Relaxed structures: WSi2N4 on PbFI

In the stack, the two sheets are strained by up to about 3% to share a cell.

The stack (F10I10N48Pb10Si24W12), relaxed in r2SCAN+rVV10:
114
Lattice="5.8463 0 0 2.9231 14.8997 0 0 0 30.6516" pbc="T T F"
I 4.385 1.49 7
I 1.462 4.47 7
I 4.385 7.45 7
I 7.308 10.43 7
I 4.385 13.41 7
Pb 1.462 1.49 8.611
Pb 4.385 4.47 8.611
Pb 1.462 7.45 8.611
Pb 4.385 10.43 8.611
Pb 7.308 13.41 8.611
F 0 0 10.062
F 2.923 0 10.062
F 2.923 2.98 10.061
F 5.846 2.98 10.061
F 2.923 5.96 10.062
F 5.846 5.96 10.062
F 2.923 8.94 10.061
F 5.847 8.94 10.061
F 2.923 11.92 10.062
F 5.846 11.92 10.062
Pb 4.385 1.49 11.515
Pb 1.461 4.47 11.515
Pb 4.385 7.45 11.515
Pb 7.308 10.429 11.515
Pb 4.384 13.41 11.514
I 1.46 1.493 13.12
I 4.386 4.469 13.125
I 1.462 7.451 13.125
I 4.383 10.427 13.12
I 7.31 13.41 13.123
N 1.773 1.006 16.694
N 4.695 1.008 16.678
N 3.232 3.489 16.685
N 6.157 3.49 16.682
N 1.772 5.973 16.685
N 4.695 5.976 16.685
N 3.234 8.457 16.682
N 6.155 8.458 16.684
N 4.696 10.942 16.694
N 7.618 10.941 16.678
N 3.235 13.424 16.683
N 6.155 13.424 16.689
Si 3.233 1.825 17.177
Si 6.156 1.825 17.175
Si 1.771 4.308 17.176
Si 4.694 4.309 17.172
Si 3.233 6.792 17.175
Si 6.157 6.793 17.175
Si 4.694 9.275 17.176
Si 7.618 9.275 17.173
Si 3.233 11.759 17.175
Si 6.157 11.759 17.177
Si 4.694 14.241 17.179
Si 7.618 14.242 17.173
N 3.234 1.821 18.911
N 6.155 1.821 18.909
N 1.771 4.303 18.91
N 4.695 4.304 18.908
N 3.233 6.788 18.909
N 6.156 6.788 18.909
N 4.694 9.27 18.911
N 7.618 9.271 18.908
N 3.231 11.754 18.91
N 6.158 11.754 18.911
N 4.694 14.237 18.912
N 7.618 14.238 18.908
W 0.31 0.161 20.167
W 3.233 0.161 20.167
W 1.771 2.644 20.166
W 4.695 2.645 20.166
W 3.233 5.128 20.166
W 6.156 5.128 20.166
W 1.772 7.611 20.166
W 4.695 7.611 20.166
W 3.233 10.094 20.166
W 6.156 10.094 20.166
W 4.695 12.577 20.167
W 7.618 12.578 20.166
N 3.233 1.821 21.423
N 6.156 1.821 21.423
N 1.772 4.304 21.423
N 4.695 4.304 21.423
N 3.233 6.788 21.423
N 6.156 6.788 21.423
N 4.694 9.27 21.423
N 7.618 9.27 21.423
N 3.233 11.754 21.423
N 6.156 11.754 21.423
N 4.695 14.238 21.423
N 7.618 14.238 21.423
Si 3.233 1.825 23.158
Si 6.156 1.825 23.158
Si 1.772 4.308 23.159
Si 4.695 4.308 23.159
Si 3.233 6.791 23.158
Si 6.156 6.791 23.158
Si 4.694 9.275 23.158
Si 7.618 9.274 23.158
Si 3.234 11.758 23.158
Si 6.157 11.758 23.159
Si 4.695 14.241 23.158
Si 7.618 14.241 23.158
N 1.771 1.007 23.651
N 4.695 1.007 23.651
N 3.233 3.49 23.651
N 6.157 3.49 23.651
N 1.772 5.974 23.651
N 4.695 5.974 23.651
N 3.233 8.457 23.651
N 6.156 8.457 23.651
N 4.695 10.94 23.651
N 7.618 10.94 23.651
N 3.233 13.424 23.651
N 6.156 13.424 23.651
